Relaxed structures: amorphous Hf55Al45 oxynitride with 28% N

A learned potential made each cell by melting and quenching, and DFT then relaxed it at 0 K.

A cell of the glass, with its volume free (Al17Hf22N17O44), relaxed in r2SCAN+rVV10:
100
Lattice="10.548 0 0 0 10.548 0 0 0 10.548" pbc="T T T"
O 8.103 6.896 0.128
O 5.472 9.385 0.152
O 0.99 0.606 0.439
O 10.389 8.554 0.574
Hf 6.733 3.485 0.702
Al 4.139 8.386 0.847
O 1.162 6.436 0.912
O 8.587 10.385 0.934
N 2.818 4.157 1
Hf 4.866 0.614 1.055
O 4.103 6.677 1.355
Hf 8.398 8.353 1.369
O 8.246 2.452 1.625
O 9.826 4.761 1.613
O 0.788 2.771 1.788
O 3.178 1.472 2.002
Al 0.662 7.733 2.129
N 5.403 3.455 2.231
Al 8.078 0.759 2.324
Hf 1.386 4.83 2.317
O 4.174 9.503 2.31
O 6.282 0.565 2.437
Al 3.645 3.176 2.365
O 7.38 5.045 2.448
Hf 1.234 0.755 2.546
Al 9.699 3.041 2.461
N 6.705 7.977 2.474
O 1.456 9.252 2.652
Hf 5.549 6.412 2.76
N 9.534 7.377 2.826
Al 8.981 5.609 3.069
O 9.843 1.352 3.202
O 1.61 6.562 3.404
Al 6.541 3.873 3.664
Hf 6.064 9.418 3.776
N 8.171 9.998 3.804
N 2.703 3.761 3.871
O 10.075 4.166 3.851
O 4.523 7.718 4.129
Hf 3.013 9.258 4.075
N 2.006 0.524 4.497
N 5.684 5.316 4.489
N 7.53 2.628 4.581
Hf 8.639 8.018 4.687
Al 4.092 4.533 4.864
O 8.601 5.916 4.86
Hf 8.719 1.003 5.029
O 4.604 10.215 5.103
O 4.772 2.898 5.201
Al 1.88 6.51 5.151
O 6.766 8.153 5.322
O 1.922 8.243 5.449
Hf 2.79 2.133 5.478
Al 9.713 4.711 5.563
O 3.374 5.855 5.808
Al 6.277 2.242 5.923
O 0.657 5.62 6.016
Hf 5.392 6.755 6.1
O 10.352 0.828 6.24
O 7.15 0.631 6.278
N 9.668 8.453 6.313
Hf 0.781 9.587 6.539
O 1.505 3.028 6.684
Al 4.497 10.198 6.92
O 4.083 1.547 7.063
N 9.546 3.707 7.077
O 4.9 8.415 7.259
O 2.743 10.025 7.306
O 5.434 5.225 7.362
Al 10.498 2.135 7.455
O 6.515 2.741 7.625
Hf 1.098 4.828 7.888
O 7.268 6.973 7.883
Al 8.929 7.803 7.927
Al 7.452 0.379 8.043
Al 8.186 3.182 8.217
O 5.685 0.014 8.294
N 8.835 1.49 8.629
N 10.179 6.508 8.632
N 0.528 9.38 8.6
Hf 4.719 2.524 8.737
O 0.991 1.524 8.761
Al 6.424 5.563 8.78
O 2.322 6.198 8.828
N 8.126 9.323 8.818
O 2.953 3.707 8.896
Hf 6.134 8.532 8.912
Hf 2.285 10.377 9.223
N 7.786 4.418 9.525
O 5.335 6.769 9.647
O 0.379 4.01 9.665
Hf 1.085 7.653 9.725
Hf 9.741 10.542 9.765
O 5.282 4.252 9.858
O 3.514 1.349 9.978
Hf 3.679 5.468 10.14
Hf 9.391 5.44 10.207
N 2.81 8.744 10.241
O 6.006 1.826 10.365
Hf 1.721 2.651 10.404

A cell of the glass, with its volume free (Al17Hf21N17O42), relaxed in r2SCAN+rVV10:
97
Lattice="10.4592 0 0 0 10.4592 0 0 0 10.4592" pbc="T T T"
Hf 5.133 0.917 0.238
O 3.763 7.027 0.221
O 5.187 9.328 0.339
Hf 7.065 8.584 0.525
Hf 1.844 6.535 0.627
N 10.19 0.076 0.724
N 8.675 3.329 0.796
N 2.862 0.722 0.897
Al 4.396 3.841 1.047
N 7.358 0.359 1.248
O 5.793 4.897 1.256
N 0.48 5.056 1.433
O 8.839 8.373 1.424
Al 1.407 10.222 1.478
O 3.065 4.789 1.695
N 1.884 8.313 1.733
N 5.119 2.316 1.876
Hf 4.101 8.452 1.947
O 8.211 5.873 1.996
Al 8.954 10.178 2.134
Al 9.332 4.487 2.232
O 6.029 7.588 2.169
Hf 7.174 2.028 2.586
Al 1.668 4.32 2.694
Hf 3.524 1.46 2.847
O 9.146 1.343 3.043
O 1.723 2.564 3.045
Al 8.594 7.544 2.968
Hf 6.366 5.748 3.123
N 4.176 10.078 3.15
O 1.114 10.363 3.335
O 7.154 3.869 3.478
O 8.291 9.32 3.583
Hf 1.471 8.346 3.75
O 10.031 3.97 3.762
O 10.147 7.379 3.857
N 3.477 7.684 3.998
Hf 0.226 1.738 4.201
N 6.617 1.283 4.329
O 1.88 5.213 4.256
O 7.648 6.799 4.325
O 5.015 4.956 4.457
Al 7.131 10.04 4.745
O 3.913 2.276 4.764
Al 4.124 9.316 4.811
Hf 5.884 3.035 5.067
Al 0.468 4.654 5.201
O 5.785 8.988 5.168
Hf 3.588 6.1 5.291
O 0.612 3.017 5.79
Hf 9.261 7.447 5.796
O 1.454 7.986 5.829
N 0.015 0.495 5.938
O 7.964 9.079 6.114
N 3.183 10.187 6.196
Al 3.662 1.578 6.393
O 7.421 3.511 6.383
N 10.175 5.738 6.498
Al 6.375 7.926 6.482
O 4.93 6.863 6.601
Al 1.216 9.683 6.617
O 5.196 2.386 6.925
O 2.512 5.464 6.909
O 7.642 6.687 6.936
Al 9.032 10.297 6.934
O 7.434 0.764 7.018
N 10.142 8.587 7.406
Hf 0.55 1.946 7.548
Hf 8.454 4.889 7.478
N 2.56 2.366 7.603
Hf 1.183 6.876 7.749
Al 6.75 2.43 7.787
O 5.749 8.856 7.962
Al 3.291 9.706 8.022
O 9.7 3.376 8.191
O 3.003 7.958 8.206
Al 6.756 10.252 8.368
O 9.501 0.734 8.507
Hf 3.086 4.095 8.476
N 1.535 10.368 8.484
O 4.696 5.191 8.708
O 7.043 3.965 8.812
Hf 4.78 7.102 8.876
O 4.095 0.476 8.953
N 6.658 1.385 9.345
O 1.593 5.261 9.293
O 9.071 5.56 9.397
O 8.035 9.401 9.356
Hf 10.329 9.364 9.383
Al 2.525 1.347 9.568
O 1.08 2.478 9.724
O 0.757 7.569 9.697
O 6.619 6.924 9.899
O 3.867 2.958 10.039
Hf 10.417 4.092 10.062
Hf 8.569 1.358 10.289
Hf 7.347 5.052 10.413

A cell of the glass, with its volume free (Al19Hf21N17O45), relaxed in r2SCAN+rVV10:
102
Lattice="10.5826 0 0 0 10.5826 0 0 0 10.5826" pbc="T T T"
N 3.363 9.396 0.027
O 10.505 3.506 0.406
O 6.675 7.186 0.428
Al 5.035 8.262 0.428
Al 4.379 2.823 0.511
Al 7.443 3.709 0.654
O 5.761 4.044 0.687
O 0.872 9.075 0.657
O 5.451 1.146 0.793
N 4.008 6.663 0.861
Hf 7.582 0.882 1.116
O 7.984 9.387 1.052
Hf 1.929 0.347 1.174
N 1.474 5.487 1.335
O 9.661 0.556 1.566
Hf 2.116 7.409 1.633
O 9.063 6.398 1.823
O 3.721 3.553 1.962
N 7.984 2.852 2.123
O 5.55 8.963 2.065
Hf 10.046 2.606 2.189
Hf 4.953 5.219 2.191
Hf 7.598 7.766 2.195
N 1.522 2.178 2.292
Al 5.151 0.126 2.436
O 3.458 0.294 2.501
Hf 2.031 4.185 2.801
O 1.206 10.049 2.987
N 6.775 0.716 3.14
O 6.17 6.567 3.075
Al 10.078 10.343 3.169
O 10.47 4.247 3.285
Al 9.923 5.9 3.283
N 3.103 8.155 3.324
O 9.252 8.795 3.414
O 0.827 6.832 3.451
Al 7.018 2.522 3.643
O 5.713 3.733 3.665
N 3.533 5.472 3.821
Al 2.749 9.877 3.93
Hf 4.966 8.002 4.024
N 10.214 1.357 4.11
Al 1.461 1.768 4.145
O 7.055 8.545 4.451
O 8.757 6.196 4.629
N 4.778 10.027 4.643
Al 6.61 10.281 4.673
Hf 2.256 6.866 4.832
O 2.159 3.347 4.855
Al 8.693 7.993 4.949
O 2.524 0.74 5.045
Hf 4.378 4.038 5.214
N 7.761 2.615 5.327
Al 9.526 1.997 5.649
O 1.835 8.948 5.577
Al 4.035 0.597 5.935
O 4.007 7.653 5.859
O 4.923 2.147 6.037
Hf 8.097 4.603 6.019
O 6.018 5.166 5.963
O 10.068 3.672 6.111
O 7.154 0.185 6.266
O 0.949 6.201 6.274
N 9.521 8.481 6.434
Al 0.367 9.62 6.513
O 3.386 5.024 6.693
O 10.334 0.702 6.759
Al 6.606 1.943 6.794
Hf 1.382 4.179 6.854
Al 2.858 8.694 7.136
Hf 5.128 6.545 7.242
O 3.745 10.243 7.466
O 8.726 5.722 7.586
O 2.012 2.522 7.741
O 7.364 3.357 7.67
Hf 10.316 7.11 7.682
N 6.708 7.739 7.72
N 1.135 8.923 8.063
Hf 7.131 9.748 8.077
O 5.981 0.972 8.282
O 3.49 7.444 8.297
Al 10.218 0.861 8.552
O 10.018 2.583 8.61
N 1.073 4.915 8.831
Al 8.489 3.243 8.977
O 5.373 5.697 9.003
N 8.802 10.385 9.061
Hf 7.423 6.498 9.242
Hf 4.433 0.22 9.448
Hf 1.53 2.866 9.611
Hf 3.239 5.818 9.664
N 9.4 7.324 9.651
Al 1.917 8.745 9.68
O 5.862 9.411 9.759
O 0.847 0.806 9.89
O 3.393 3.853 9.934
O 8.332 4.722 10.057
O 1.623 7.079 10.101
O 7.707 2.26 10.215
O 3.179 1.571 10.451
Hf 10.57 5.539 10.52
Hf 9.577 9.192 10.452

A cell of the glass, with its volume free (Al17Hf22N17O44), relaxed in r2SCAN+rVV10:
100
Lattice="10.5168 0 0 0 10.5168 0 0 0 10.5168" pbc="T T T"
Hf 10.011 0.761 0.146
Hf 1.523 3.674 0.125
N 9.88 8.849 0.06
O 4.766 7.739 0.167
Al 4.385 2.084 0.259
O 1.449 0.099 0.624
Al 5.95 4.672 0.633
O 7.633 4.069 0.79
O 10.182 5.174 0.849
O 6.194 0.937 0.99
O 0.098 2.44 1.131
Hf 5.112 9.609 1.082
Hf 3.141 7.026 1.192
Al 0.834 8.939 1.235
O 4.92 3.418 1.323
Hf 8.182 8.92 1.298
O 3.864 0.79 1.399
Hf 7.708 2.116 1.705
N 0.989 7.148 1.764
N 8.84 0.28 1.918
N 2.287 3.72 1.999
O 5.496 5.787 1.994
O 8.327 6.976 2.174
Al 9.965 6.239 2.387
O 6.363 8.647 2.438
N 3.562 8.88 2.522
Hf 2.498 0.224 2.715
Hf 3.942 4.314 2.983
O 3 6.188 3.027
Al 6.701 6.782 2.971
N 0.789 9.57 2.989
Hf 0.691 3.359 3.113
O 9.243 2.487 3.295
O 6.754 2.479 3.419
Hf 9.881 0.416 3.728
O 10.092 4.962 3.675
O 1.206 1.519 3.826
Hf 1.682 7.719 3.817
O 4.196 2.528 4.04
O 7.139 5.217 4.162
O 10.218 7.298 4.188
Hf 4.709 9.006 4.401
O 3.191 0.092 4.622
O 5.935 7.362 4.57
O 8.65 9.591 4.64
Al 5.703 1.895 4.699
Hf 8.163 3.515 4.752
O 2.021 3.806 4.752
O 4.317 5.064 4.967
N 5.877 0.103 5.128
O 3.194 7.957 5.155
Al 5.852 5.767 5.291
Hf 2.711 1.926 5.376
Al 10.264 5.817 5.351
Al 9.596 8.424 5.595
O 1.511 6.216 5.731
N 9.48 1.42 5.84
O 0.749 9.086 5.812
Al 2.809 4.973 5.915
Hf 7.733 0.348 6.114
N 6.852 2.555 6.084
N 9.381 4.429 6.239
O 9.143 6.918 6.322
Al 5.103 0.259 6.923
N 4.211 1.833 6.914
O 6.295 5.238 6.879
N 1.341 2.052 6.992
O 4.323 9.237 7.004
Hf 0.385 0.174 7.106
Hf 2.372 8.041 7.086
O 9.05 9.43 7.197
Hf 9.777 2.903 7.501
N 3.419 4.243 7.534
Hf 8.096 5.807 7.614
Hf 5.642 3.37 7.695
N 6.706 0.039 7.921
Al 2.821 2.541 8.033
O 7.021 7.61 8.038
N 3.792 7.027 8.079
O 0.909 7.196 8.224
O 1.91 9.847 8.16
O 8.031 3.888 8.523
Al 7.851 9.117 8.519
O 10.018 0.963 8.68
Hf 5.171 8.314 8.695
Al 3.724 5.441 8.882
O 10.499 3.783 9.222
O 5.604 2.186 9.385
O 8.975 6.162 9.404
O 5.327 4.92 9.516
Al 6.751 0.798 9.691
O 4.283 10.039 9.676
N 2.778 2.317 9.827
Al 2.521 10.043 9.795
Hf 0.293 6.95 10.023
Al 8.976 4.455 10.111
O 8.23 1.682 10.224
N 7.015 9.365 10.21
O 2.505 5.559 10.253
O 2.117 8.385 10.471

A cell of the glass, with its volume free (Al17Hf21N17O42), relaxed in r2SCAN+rVV10:
97
Lattice="10.4845 0 0 0 10.4845 0 0 0 10.4845" pbc="T T T"
O 8.841 7.437 0.037
Al 1.603 7.3 0.354
Al 4.912 6.518 0.479
N 7.309 10.282 0.486
N 4.766 0.725 0.617
O 0.777 5.756 0.59
Al 1.554 1.991 0.673
N 2.457 3.544 1.17
O 7.863 2.281 1.253
O 1.584 8.747 1.409
Al 6.298 1.289 1.515
N 7.918 5.017 1.487
Al 8.176 6.825 1.464
O 4.437 8 1.532
Hf 3.487 9.897 1.539
O 9.557 0.441 1.821
O 5.673 3.178 1.774
Al 4.057 3.936 2.009
Hf 10.189 4.953 2.003
O 5.021 5.543 2.102
Al 7.893 9.649 2.13
N 1.848 0.93 2.201
O 7.127 7.93 2.369
O 10.221 3.018 2.589
Al 6.675 4.535 2.75
O 9.449 6.642 2.734
Hf 0.547 9.917 2.835
N 7.014 0.522 3.108
Hf 8.685 1.838 3.248
O 9.184 9.023 3.197
Hf 5.264 7.455 3.293
Hf 1.64 2.809 3.433
O 1.071 5.034 3.495
N 4.336 9.577 3.46
O 3.663 3.478 3.68
O 7.546 3.406 3.944
O 6.66 5.852 4.087
O 10.249 0.949 4.314
Hf 8.345 7.465 4.29
Al 5.888 10.225 4.303
O 1.57 8.887 4.359
O 3.788 7.097 4.761
Al 3.289 8.88 4.751
O 2.476 1.525 4.877
N 6.477 8.476 4.881
Al 0.409 5.143 5.155
O 9.172 5.656 5.171
O 0.716 3.377 5.341
O 5.34 0.961 5.498
Hf 4.071 2.75 5.546
Hf 7.492 4.549 5.721
O 9.429 8.404 5.65
Al 0.69 8.303 5.793
Hf 0.843 1.298 6.038
Al 3.046 6.183 6.157
N 1.216 6.535 6.228
O 3.441 4.476 6.327
O 3.983 9.18 6.366
N 5.85 3.43 6.493
O 8.195 0.545 6.71
Hf 5.743 7.782 6.693
N 0.849 9.812 6.827
Al 4.476 0.263 6.887
O 8.627 3.399 6.876
O 6.71 5.981 7.058
O 3.353 1.572 7.268
Hf 6.983 1.914 7.495
Hf 8.907 9.328 7.454
N 4.128 6.683 7.581
O 0.513 1.921 7.839
O 9.369 7.18 7.921
Hf 4.909 4.686 8.007
N 6.992 8.605 8.04
Al 0.526 6.561 8.054
N 5.551 0.551 8.294
Hf 9.961 3.411 8.545
O 0.887 4.895 8.674
Hf 1.262 9.914 8.795
Al 3.273 7.528 8.946
N 1.438 7.843 9.027
O 8.218 2.239 9.136
O 5.823 2.959 9.093
O 3.413 3.767 9.085
Hf 7.722 6.757 9.063
O 8.503 4.809 9.239
N 9.82 9.99 9.198
Hf 4.1 1.78 9.337
O 3.784 9.119 9.576
Hf 5.868 9.538 9.742
O 5.878 5.308 9.808
O 2.244 0.951 9.885
Al 2.224 4.741 10.136
O 6.187 7.587 10.283
Hf 8.993 0.857 10.419
O 0.003 2.55 10.403
Hf 7.233 3.787 10.402
N 3.194 6.329 10.362

A cell of the glass, with its volume free (Al17Hf22N17O44), relaxed in r2SCAN+rVV10:
100
Lattice="10.4938 0 0 0 10.4938 0 0 0 10.4938" pbc="T T T"
Al 1.019 5.807 0.066
Al 5.666 10.089 0.123
Hf 0.422 2.905 0.268
O 1.506 9.098 0.374
N 6.556 1.419 0.638
N 7.042 7.034 0.573
O 1.777 1.529 0.748
O 1.898 4.314 0.92
Hf 8.486 5.504 0.885
N 9.149 9.587 0.946
Al 5.13 7.551 1.236
N 4.18 2.883 1.256
O 4.51 5.836 1.255
O 9.565 1.744 1.526
O 10.089 4.269 1.739
N 5.875 9.275 1.742
O 3.39 0.035 1.757
O 1.301 6.517 1.751
Al 1.896 8.141 1.876
Hf 7.71 8.398 2.014
N 7.481 4.153 2.202
Al 2.9 1.745 2.274
Hf 5.971 2.649 2.379
O 3.573 7.953 2.353
Hf 10.224 0.053 2.635
N 8.717 6.635 2.915
Hf 1.232 4.848 2.995
Al 4.467 5.918 3.014
Hf 8.925 2.979 3.143
O 0.743 8.79 3.067
Hf 4.507 9.687 3.208
O 1.447 0.857 3.319
O 7.367 1.52 3.322
O 2.302 3.151 3.265
N 5.821 7.121 3.417
O 5.33 4.405 3.567
O 8.745 9.356 3.688
N 4.465 1.624 3.808
Hf 7.171 5.476 3.825
O 3.103 5.46 4.022
O 0.066 3.59 4.225
Hf 9.947 7.627 4.177
O 9.529 1.126 4.313
O 0.984 6.404 4.438
Al 7.882 0.223 4.659
Hf 3.792 3.488 4.697
N 6.105 9.89 4.715
O 8.016 3.884 4.844
Hf 0.946 1.851 5.075
O 3.621 8.737 5.123
Al 5.462 1.111 5.253
Hf 5.802 7.926 5.404
O 7.357 6.544 5.656
Hf 2.648 6.773 5.693
O 7.134 1.473 5.881
O 4.62 6.301 5.992
N 2.375 2.836 6.167
O 9.782 7.461 6.186
O 1.218 10.489 6.223
N 4.998 3.527 6.339
O 8.313 9.835 6.486
Hf 8.462 2.969 6.624
N 4.636 0.659 6.907
N 10.306 2.132 6.938
O 9.662 4.709 6.903
O 1.993 5.515 6.949
Al 8.539 6.028 6.916
Hf 2.977 9.882 6.901
Al 5.428 5.11 7.152
O 5.844 8.591 7.348
Al 9.2 8.608 7.364
Hf 6.636 0.004 7.483
O 7.215 4.618 7.517
Hf 3.871 2.491 7.63
Hf 0.969 3.946 7.582
O 2.86 8.008 7.564
Al 0.402 0.635 8.004
O 8.28 7.276 8.166
O 7.598 1.945 8.369
O 2.091 0.275 8.638
O 10.17 9.426 8.585
N 5.092 6.068 8.698
Al 3.662 7.2 8.924
O 2.467 3.327 8.95
Al 6.924 3.527 8.987
Hf 6.512 7.559 9.109
N 5.136 3.305 9.17
N 7.048 9.794 9.386
O 10.146 1.46 9.495
O 0.257 4.501 9.47
O 2.526 6.237 9.787
O 4.274 0.48 9.892
O 8.1 4.148 10.051
O 4.639 8.297 10.085
Hf 8.322 0.77 10.3
Al 10.299 8.68 10.271
Al 4.995 2.007 10.409
Hf 3.742 4.493 10.36
O 10.068 6.916 10.418
Al 2.56 0.111 10.47
